Relaxed surfaces of Ba2LaYPd4 (P2/c)

Miller indices refer to the conventional cell with roughly a = 6.1 Å, b = 11.8 Å, c = 6.1 Å, beta = 96.3°. A slab's termination, or an adsorbate's site, needn't be the most stable one. Unless it was free, the lattice is the bulk crystal's, which may come from another functional.

A (010) slab (4 Ba, 2 La, 8 Pd and 2 Y atoms), relaxed in RPBE:
16
Lattice="6.2461 0 0 0.6941 6.2155 0 0 0 24.7886" pbc="T T F"
Ba 1.565 0.006 7.886
Ba 5.029 3.102 7.886
Pd 4.643 0.028 9.007
Pd 1.951 3.08 9.007
Pd 0.174 1.554 10.66
Pd 3.644 4.662 10.714
Y 3.297 1.554 11.181
La 0.521 4.662 11.183
La 0.174 1.554 13.605
Y 3.644 4.662 13.607
Pd 3.297 1.554 14.075
Pd 0.521 4.662 14.129
Pd 4.99 3.136 15.782
Pd 2.298 6.188 15.782
Ba 1.912 3.114 16.902
Ba 5.376 6.209 16.902

A (010) slab with H added as an adsorbate (4 Ba, 1 H, 2 La, 8 Pd and 2 Y atoms), relaxed in RPBE with the first 8 atoms held:
17
Lattice="6.2461 0 0 0.6941 6.2155 0 0 0 24.7886" pbc="T T F"
Ba 1.565 0.006 6.636
Ba 5.029 3.102 6.636
Pd 4.643 0.028 7.757
Pd 1.951 3.08 7.757
Pd 0.174 1.554 9.41
Pd 3.644 4.662 9.464
Y 3.297 1.554 9.931
La 0.521 4.662 9.933
La 6.42 1.577 12.336
Y 3.646 4.675 12.343
Pd 3.268 1.543 12.829
Pd 0.554 4.708 12.88
Pd 4.992 3.156 14.515
Pd 2.274 6.191 14.657
Ba 4.679 0.018 15.692
Ba 1.904 3.124 15.701
H 1.581 0.14 16.391

A (010) slab with O added as an adsorbate (4 Ba, 2 La, 1 O, 8 Pd and 2 Y atoms), relaxed in RPBE with the first 8 atoms held:
17
Lattice="6.2461 0 0 0.6941 6.2155 0 0 0 24.7886" pbc="T T F"
Ba 1.565 0.006 6.636
Ba 5.029 3.102 6.636
Pd 4.643 0.028 7.757
Pd 1.951 3.08 7.757
Pd 0.174 1.554 9.41
Pd 3.644 4.662 9.464
Y 3.297 1.554 9.931
La 0.521 4.662 9.933
La 6.407 1.55 12.373
Y 3.66 4.676 12.356
Pd 3.283 1.536 12.778
Pd 0.52 4.652 12.849
Pd 5.064 3.214 14.431
Pd 2.277 6.159 14.481
Ba 4.629 0.102 15.881
Ba 1.993 3.048 15.874
O 4.283 2.444 16.308

A (010) slab with O added as an adsorbate (4 Ba, 2 La, 1 O, 8 Pd and 2 Y atoms), relaxed in RPBE with the first 8 atoms held:
17
Lattice="6.2461 0 0 0.6941 6.2155 0 0 0 24.7886" pbc="T T F"
Ba 1.565 0.006 6.636
Ba 5.029 3.102 6.636
Pd 4.643 0.028 7.757
Pd 1.951 3.08 7.757
Pd 0.174 1.554 9.41
Pd 3.644 4.662 9.464
Y 3.297 1.554 9.931
La 0.521 4.662 9.933
La 0.174 1.554 12.396
Y 3.644 4.662 12.376
Pd 3.297 1.554 12.792
Pd 0.521 4.662 12.858
Pd 1.566 0.02 14.38
Pd 5.027 3.087 14.38
Ba 2.11 3.298 16.055
Ba 5.177 6.026 16.055
O 3.644 4.662 17.027
